Relaxed structures from a DFT study of interstitial C at the perfect 60° dislocation in Si (Fd-3m)

They can include metastable forms and reference structures, such as a clean host or a free molecule. Learned potentials proposed many of the starting structures, and made any amorphous part.

The defect in the dipole's cell (CSi576, charge -2), relaxed in r2SCAN:
577
Lattice="18.2425 -18.9558 -1.0481 21.6862 18.9558 0.6063 0 0 15.3992" pbc="T T T"
Si 26.027 0.442 -0.259
Si 23.872 -0.401 -0.224
Si 17.626 -2.76 -0.071
Si 19.862 -16.197 0.026
Si 22.133 -15.391 0.03
Si 20.052 -6.718 0.046
Si 22.262 -5.923 0.04
Si 15.475 -3.594 0.002
Si 22.105 -3.558 -0.047
Si 24.313 -2.743 -0.032
Si 15.53 -15.427 0.086
Si 15.669 -13.076 0.148
Si 22.296 -13.027 0.074
Si 24.563 -12.265 0.109
Si 17.871 -12.244 0.096
Si 17.904 -9.886 0.109
Si 24.603 -9.873 0.103
Si 20.113 -9.08 0.081
Si 13.499 -6.823 0.148
Si 26.845 -6.654 0.109
Si 15.642 -5.945 0.085
Si 29.101 -3.315 0.116
Si 11.283 -3.176 0.143
Si 13.55 -9.139 0.182
Si 26.856 -9.078 0.158
Si 29.096 -5.768 0.17
Si 31.538 -2.619 0.343
Si 10.879 -0.927 0.327
Si 11.348 -9.863 0.352
Si 9.117 -6.137 0.483
Si 32.318 -0.333 0.543
Si 6.9 -6.777 0.603
Si 9.125 -3.85 0.589
Si 38.852 -0.435 0.556
Si 34.591 0.394 0.569
Si 4.96 -2.737 0.759
Si 35 2.74 0.751
Si 30.818 3.895 0.941
Si 33.046 6.79 0.899
Si 5.417 -0.404 0.975
Si 7.691 0.317 1.037
Si 1.174 0.42 1.001
Si 29.175 0.852 1.036
Si 30.823 6.173 1.02
Si 8.403 2.62 1.132
Si 28.597 9.872 1.137
Si 28.688 3.098 1.261
Si 10.843 3.286 1.335
Si 10.847 5.738 1.289
Si 13.096 6.626 1.349
Si 26.457 6.802 1.298
Si 13.087 9.049 1.303
Si 26.401 9.126 1.288
Si 24.281 13.074 1.345
Si 24.476 3.578 1.44
Si 17.68 5.907 1.418
Si 24.309 5.932 1.373
Si 19.891 6.707 1.415
Si 19.831 9.07 1.39
Si 15.336 9.86 1.36
Si 22.042 9.878 1.366
Si 22.076 12.238 1.393
Si 15.375 12.255 1.357
Si 17.644 13.022 1.408
Si 24.426 15.427 1.421
Si 15.627 2.722 1.481
Si 22.324 2.746 1.513
Si 17.836 3.543 1.496
Si 17.802 15.39 1.456
Si 20.09 16.191 1.48
Si 16.114 0.385 1.648
Si 13.973 -0.458 1.665
Si 20.556 -0.412 1.698
Si 27.259 -0.288 1.68
Si 22.739 0.404 1.689
Si 18.755 -3.566 1.871
Si 25.551 -3.498 1.922
Si 14.369 -2.807 1.921
Si 20.939 -2.76 1.854
Si 16.566 -16.24 1.989
Si 18.794 -15.393 1.96
Si 18.958 -13.035 2.01
Si 21.191 -12.23 2
Si 21.233 -9.864 2.005
Si 16.806 -9.095 2.039
Si 23.468 -9.075 2.017
Si 16.739 -6.742 2.01
Si 23.426 -6.697 1.976
Si 18.923 -5.926 1.962
Si 25.66 -5.883 2.009
Si 12.353 -3.9 2.047
Si 27.793 -2.613 1.971
Si 14.601 -12.259 2.078
Si 14.622 -9.922 2.101
Si 27.98 -9.926 2.102
Si 30.229 -6.63 2.12
Si 12.43 -6.182 2.125
Si 32.511 -5.886 2.234
Si 10.238 -9.151 2.314
Si 32.639 -3.5 2.271
Si 31.219 0.72 2.302
Si 10.222 -6.851 2.371
Si 34.978 -2.76 2.354
Si 35.553 -0.441 2.491
Si 37.807 0.381 2.488
Si 5.849 -5.955 2.554
Si 8.103 -2.944 2.551
Si 5.911 -3.625 2.653
Si 33.997 3.616 2.689
Si 10.833 -0.893 2.774
Si 31.789 2.949 2.779
Si 34.08 5.948 2.787
Si 2.2 -0.399 2.925
Si 8.552 -0.661 2.958
Si 4.473 0.417 2.95
Si 4.973 2.748 3.002
Si 29.725 6.852 2.988
Si 29.695 9.151 3.043
Si 7.309 3.472 3.061
Si 7.433 5.86 3.091
Si 27.569 6.031 3.202
Si 9.716 6.598 3.19
Si 11.964 9.896 3.209
Si 25.307 9.936 3.208
Si 12.152 2.622 3.314
Si 27.671 3.697 3.287
Si 14.289 5.869 3.294
Si 21.014 5.916 3.344
Si 16.522 6.686 3.33
Si 23.199 6.727 3.298
Si 16.477 9.066 3.295
Si 23.134 9.083 3.283
Si 18.713 9.857 3.316
Si 18.754 12.224 3.331
Si 25.327 12.265 3.253
Si 20.991 13.028 3.33
Si 19.002 2.746 3.441
Si 25.575 2.793 3.38
Si 14.4 3.488 3.372
Si 21.186 3.557 3.42
Si 21.16 15.386 3.395
Si 23.399 16.228 3.377
Si 12.686 0.302 3.493
Si 17.227 -0.424 3.612
Si 23.946 -0.392 3.633
Si 19.393 0.399 3.595
Si 26.12 0.482 3.605
Si 15.483 -3.601 3.846
Si 22.111 -3.554 3.798
Si 17.631 -2.767 3.785
Si 24.327 -2.741 3.813
Si 19.853 -16.198 3.873
Si 15.501 -15.435 3.917
Si 22.124 -15.384 3.877
Si 22.293 -13.023 3.923
Si 17.863 -12.251 3.941
Si 20.111 -9.082 3.927
Si 20.053 -6.718 3.89
Si 15.639 -5.955 3.939
Si 22.266 -5.92 3.886
Si 11.207 -2.993 3.858
Si 15.655 -13.08 3.982
Si 24.56 -12.26 3.956
Si 17.9 -9.891 3.956
Si 24.603 -9.871 3.95
Si 26.855 -9.076 4.006
Si 26.843 -6.653 3.956
Si 29.091 -5.769 4.013
Si 29.087 -3.319 3.955
Si 13.551 -9.179 4.058
Si 13.51 -6.869 4.05
Si 11.344 -9.899 4.203
Si 31.506 -2.644 4.177
Si 32.092 -0.313 4.227
Si 9.125 -6.088 4.324
Si 9.119 -3.789 4.415
Si 38.817 -0.441 4.403
Si 34.432 0.404 4.361
Si 6.909 -6.746 4.45
Si 4.98 -2.739 4.627
Si 34.959 2.73 4.581
Si 33.035 6.748 4.746
Si 1.131 0.425 4.838
Si 30.828 3.794 4.776
Si 5.519 -0.417 4.872
Si 30.819 6.092 4.866
Si 7.863 0.295 4.978
Si 8.437 2.627 4.993
Si 28.597 9.901 4.992
Si 10.853 5.743 5.142
Si 26.436 6.853 5.093
Si 26.393 9.166 5.108
Si 10.858 3.294 5.193
Si 24.306 5.941 5.218
Si 13.1 6.628 5.199
Si 13.089 9.051 5.153
Si 19.83 9.072 5.244
Si 15.339 9.85 5.214
Si 22.042 9.877 5.219
Si 15.383 12.239 5.213
Si 22.076 12.239 5.248
Si 24.286 13.065 5.208
Si 15.618 2.721 5.329
Si 28.723 3.008 5.259
Si 17.835 3.537 5.347
Si 24.463 3.585 5.296
Si 17.678 5.904 5.269
Si 19.891 6.706 5.269
Si 17.648 13.01 5.263
Si 17.816 15.372 5.321
Si 24.437 15.421 5.288
Si 20.088 16.185 5.333
Si 22.314 2.753 5.356
Si 13.844 -0.504 5.488
Si 20.559 -0.414 5.528
Si 16.014 0.373 5.483
Si 22.724 0.409 5.505
Si 27.233 -0.333 5.608
Si 18.758 -3.572 5.722
Si 20.941 -2.762 5.7
Si 16.534 -16.241 5.828
Si 18.773 -15.402 5.804
Si 21.181 -12.237 5.849
Si 23.417 -6.706 5.825
Si 18.929 -5.93 5.811
Si 12.282 -3.735 5.81
Si 25.537 -3.513 5.773
Si 14.372 -2.812 5.758
Si 27.782 -2.648 5.823
Si 18.946 -13.043 5.858
Si 14.611 -12.282 5.932
Si 21.226 -9.871 5.854
Si 27.979 -9.923 5.95
Si 16.807 -9.097 5.888
Si 23.462 -9.084 5.866
Si 16.746 -6.742 5.859
Si 12.382 -6.061 5.94
Si 25.65 -5.895 5.859
Si 14.635 -9.954 5.959
Si 30.225 -6.628 5.967
Si 32.507 -5.886 6.078
Si 32.63 -3.499 6.109
Si 10.243 -9.143 6.151
Si 10.214 -6.838 6.208
Si 34.964 -2.761 6.198
Si 31.367 0.648 6.218
Si 35.453 -0.428 6.299
Si 37.742 0.383 6.316
Si 29.075 0.895 6.275
Si 5.865 -5.947 6.411
Si 8.165 -2.943 6.424
Si 5.956 -3.616 6.516
Si 34.018 3.612 6.548
Si 31.825 2.929 6.642
Si 34.088 5.942 6.639
Si 2.153 -0.392 6.751
Si 4.416 0.43 6.758
Si 4.967 2.752 6.84
Si 29.723 6.842 6.821
Si 8.757 -0.72 6.916
Si 7.306 3.486 6.899
Si 7.43 5.869 6.934
Si 29.705 9.146 6.88
Si 27.506 6.189 7.028
Si 9.715 6.603 7.037
Si 27.573 3.911 7.072
Si 14.286 5.86 7.145
Si 16.476 9.058 7.148
Si 23.14 9.083 7.136
Si 11.963 9.897 7.057
Si 25.325 9.908 7.074
Si 25.346 12.248 7.111
Si 12.155 2.589 7.172
Si 25.572 2.79 7.221
Si 14.397 3.476 7.224
Si 21.023 5.913 7.197
Si 16.519 6.678 7.182
Si 23.209 6.728 7.152
Si 18.709 9.857 7.171
Si 18.748 12.225 7.192
Si 20.984 13.028 7.184
Si 23.378 16.231 7.221
Si 19.007 2.745 7.293
Si 21.193 3.552 7.277
Si 21.143 15.387 7.253
Si 17.228 -0.42 7.431
Si 12.75 0.274 7.418
Si 19.408 0.398 7.431
Si 25.948 0.43 7.442
Si 23.812 -0.407 7.477
Si 22.099 -3.564 7.646
Si 17.625 -2.762 7.628
Si 19.844 -16.203 7.717
Si 22.121 -15.397 7.724
Si 20.047 -6.725 7.742
Si 22.257 -5.928 7.735
Si 15.474 -3.597 7.7
Si 24.303 -2.744 7.657
Si 15.504 -15.442 7.781
Si 15.654 -13.089 7.843
Si 22.289 -13.032 7.77
Si 17.859 -12.253 7.792
Si 24.557 -12.27 7.806
Si 17.897 -9.894 7.806
Si 24.599 -9.879 7.8
Si 20.106 -9.086 7.778
Si 13.497 -6.832 7.845
Si 26.837 -6.662 7.805
Si 15.64 -5.95 7.783
Si 29.079 -3.328 7.807
Si 11.285 -3.177 7.843
Si 13.546 -9.151 7.878
Si 26.851 -9.084 7.855
Si 29.085 -5.778 7.865
Si 11.347 -9.883 8.047
Si 31.507 -2.664 8.026
Si 10.883 -0.927 8.026
Si 32.197 -0.365 8.134
Si 9.118 -6.136 8.183
Si 6.901 -6.777 8.304
Si 9.127 -3.85 8.288
Si 38.761 -0.421 8.258
Si 34.475 0.392 8.27
Si 34.966 2.724 8.445
Si 4.959 -2.736 8.458
Si 30.835 3.816 8.621
Si 33.043 6.765 8.589
Si 5.42 -0.404 8.671
Si 7.694 0.317 8.735
Si 1.117 0.418 8.694
Si 28.945 0.951 8.668
Si 30.832 6.11 8.705
Si 8.404 2.62 8.829
Si 28.597 9.871 8.84
Si 28.645 3.2 8.971
Si 10.843 3.285 9.033
Si 10.847 5.737 8.986
Si 13.097 6.624 9.046
Si 26.451 6.816 9.018
Si 13.087 9.046 9
Si 26.398 9.136 8.998
Si 24.283 13.069 9.046
Si 24.478 3.579 9.149
Si 17.682 5.907 9.119
Si 24.308 5.934 9.077
Si 19.893 6.705 9.116
Si 19.832 9.069 9.092
Si 15.338 9.852 9.064
Si 22.043 9.877 9.068
Si 15.376 12.244 9.062
Si 22.077 12.236 9.094
Si 17.639 13.027 9.12
Si 24.427 15.422 9.119
Si 15.629 2.721 9.181
Si 22.325 2.747 9.219
Si 17.838 3.542 9.197
Si 17.783 15.401 9.193
Si 20.071 16.194 9.194
Si 16.118 0.384 9.348
Si 13.976 -0.459 9.365
Si 20.548 -0.413 9.407
Si 27.165 -0.31 9.389
Si 22.727 0.404 9.406
Si 18.755 -3.569 9.569
Si 25.524 -3.511 9.613
Si 14.371 -2.809 9.62
Si 20.94 -2.762 9.553
Si 16.548 -16.237 9.688
Si 18.782 -15.398 9.652
Si 18.951 -13.038 9.706
Si 21.184 -12.236 9.695
Si 21.227 -9.87 9.702
Si 16.8 -9.102 9.737
Si 23.461 -9.084 9.714
Si 16.737 -6.747 9.708
Si 23.414 -6.706 9.672
Si 18.922 -5.929 9.66
Si 25.645 -5.898 9.704
Si 12.355 -3.904 9.746
Si 27.756 -2.635 9.655
Si 14.586 -12.276 9.777
Si 14.614 -9.935 9.798
Si 27.972 -9.938 9.799
Si 30.21 -6.652 9.815
Si 12.431 -6.186 9.823
Si 30.962 0.717 9.822
Si 32.492 -5.905 9.935
Si 10.241 -9.159 10.008
Si 32.584 -3.516 9.973
Si 10.224 -6.858 10.067
Si 34.925 -2.734 10.086
Si 8.105 -2.944 10.249
Si 35.409 -0.391 10.249
Si 37.716 0.39 10.207
Si 5.85 -5.954 10.252
Si 5.914 -3.625 10.35
Si 33.975 3.57 10.402
Si 10.836 -0.895 10.472
Si 31.769 2.845 10.491
Si 34.063 5.913 10.483
Si 2.185 -0.397 10.604
Si 4.465 0.415 10.639
Si 8.557 -0.661 10.655
Si 4.966 2.745 10.695
Si 29.737 6.827 10.674
Si 29.702 9.132 10.734
Si 7.305 3.467 10.757
Si 7.427 5.854 10.787
Si 27.571 6.039 10.921
Si 9.712 6.589 10.887
Si 11.958 9.88 10.904
Si 25.308 9.936 10.919
Si 12.151 2.621 11.013
Si 27.681 3.71 11.026
Si 14.289 5.869 10.993
Si 21.015 5.914 11.047
Si 16.522 6.685 11.032
Si 23.2 6.726 11.002
Si 16.477 9.064 10.999
Si 23.135 9.081 10.985
Si 18.713 9.856 11.017
Si 18.754 12.224 11.035
Si 25.33 12.265 10.957
Si 20.991 13.029 11.03
Si 19.003 2.745 11.143
Si 25.587 2.793 11.088
Si 14.399 3.487 11.071
Si 21.187 3.555 11.125
Si 21.16 15.389 11.096
Si 23.401 16.226 11.073
Si 12.688 0.302 11.192
Si 17.227 -0.424 11.317
Si 19.393 0.399 11.305
Si 26.124 0.482 11.34
Si 23.949 -0.39 11.354
Si 15.485 -3.601 11.546
Si 22.111 -3.552 11.499
Si 17.633 -2.767 11.485
Si 24.326 -2.741 11.516
Si 19.847 -16.197 11.566
Si 15.556 -15.374 11.626
Si 22.119 -15.391 11.573
Si 22.284 -13.031 11.62
Si 17.883 -12.227 11.641
Si 24.585 -9.892 11.649
Si 20.118 -9.073 11.626
Si 20.056 -6.712 11.59
Si 15.64 -5.955 11.639
Si 22.268 -5.918 11.586
Si 28.953 -3.457 11.644
Si 11.208 -2.996 11.556
Si 15.68 -13.037 11.685
Si 24.55 -12.276 11.654
Si 17.91 -9.874 11.656
Si 26.833 -9.113 11.705
Si 13.511 -6.87 11.749
Si 26.799 -6.707 11.654
Si 29.029 -5.859 11.71
Si 31.419 -0.525 11.7
Si 13.552 -9.181 11.757
Si 11.345 -9.903 11.899
Si 31.289 -2.835 11.863
Si 9.127 -6.09 12.02
Si 6.911 -6.75 12.145
Si 9.12 -3.791 12.113
Si 38.814 -0.433 12.084
Si 34.49 0.543 12.232
Si 4.985 -2.738 12.324
Si 35.042 2.826 12.308
Si 33.04 6.743 12.444
C 32.726 0.298 12.548
Si 1.132 0.425 12.521
Si 30.85 3.778 12.471
Si 5.519 -0.415 12.562
Si 30.828 6.079 12.559
Si 7.864 0.294 12.672
Si 8.435 2.627 12.691
Si 28.601 9.896 12.681
Si 10.851 5.741 12.842
Si 26.445 6.847 12.813
Si 26.398 9.162 12.818
Si 10.857 3.293 12.892
Si 24.311 5.94 12.92
Si 13.099 6.627 12.899
Si 13.087 9.049 12.853
Si 19.831 9.069 12.943
Si 15.336 9.854 12.915
Si 22.043 9.877 12.918
Si 15.376 12.247 12.918
Si 22.079 12.239 12.945
Si 24.288 13.069 12.907
Si 15.616 2.721 13.029
Si 28.781 2.928 12.957
Si 17.832 3.536 13.048
Si 24.468 3.584 12.999
Si 17.677 5.903 12.97
Si 19.89 6.704 12.969
Si 17.644 13.016 12.961
Si 17.809 15.381 13.018
Si 24.443 15.424 12.984
Si 20.088 16.189 13.03
Si 22.319 2.752 13.06
Si 13.841 -0.504 13.189
Si 20.566 -0.412 13.238
Si 16.011 0.373 13.184
Si 22.735 0.408 13.221
Si 27.342 -0.32 13.316
Si 18.763 -3.567 13.424
Si 20.946 -2.759 13.404
Si 16.565 -16.224 13.535
Si 18.796 -15.394 13.51
Si 23.415 -6.706 13.528
Si 18.935 -5.924 13.512
Si 12.281 -3.736 13.51
Si 25.529 -3.516 13.481
Si 14.371 -2.813 13.458
Si 27.771 -2.662 13.539
Si 18.955 -13.035 13.559
Si 14.632 -12.253 13.638
Si 21.188 -12.234 13.551
Si 21.228 -9.868 13.555
Si 16.818 -9.084 13.59
Si 23.463 -9.085 13.568
Si 16.751 -6.732 13.561
Si 12.382 -6.061 13.639
Si 25.648 -5.9 13.563
Si 14.645 -9.932 13.663
Si 27.975 -9.928 13.651
Si 30.217 -6.634 13.668
Si 10.244 -9.144 13.848
Si 32.497 -5.859 13.775
Si 32.606 -3.458 13.798
Si 10.214 -6.839 13.906
Si 34.963 -2.728 13.881
Si 29.333 0.794 13.904
Si 35.594 -0.415 14.023
Si 37.84 0.391 14.039
Si 31.757 0.764 14.003
Si 5.867 -5.949 14.107
Si 8.165 -2.944 14.123
Si 5.957 -3.616 14.215
Si 34.064 3.675 14.269
Si 2.164 -0.39 14.437
Si 31.854 3.061 14.398
Si 34.108 5.991 14.353
Si 4.425 0.429 14.451
Si 4.966 2.752 14.539
Si 29.728 6.846 14.51
Si 8.753 -0.72 14.615
Si 7.306 3.484 14.599
Si 7.428 5.866 14.635
Si 29.703 9.149 14.573
Si 27.533 6.133 14.726
Si 9.714 6.599 14.739
Si 27.621 3.839 14.767
Si 14.284 5.861 14.846
Si 23.208 6.729 14.85
Si 16.474 9.06 14.847
Si 23.14 9.084 14.835
Si 11.961 9.892 14.759
Si 25.325 9.913 14.774
Si 25.347 12.252 14.811
Si 12.152 2.59 14.872
Si 25.587 2.786 14.918
Si 14.394 3.477 14.924
Si 21.022 5.913 14.896
Si 16.517 6.681 14.882
Si 18.709 9.855 14.866
Si 18.751 12.222 14.883
Si 20.987 13.027 14.879
Si 21.154 15.386 14.942
Si 23.386 16.233 14.916
Si 19.005 2.746 14.992
Si 21.191 3.553 14.975
Si 17.225 -0.419 15.131
Si 12.746 0.274 15.118
Si 19.404 0.399 15.131
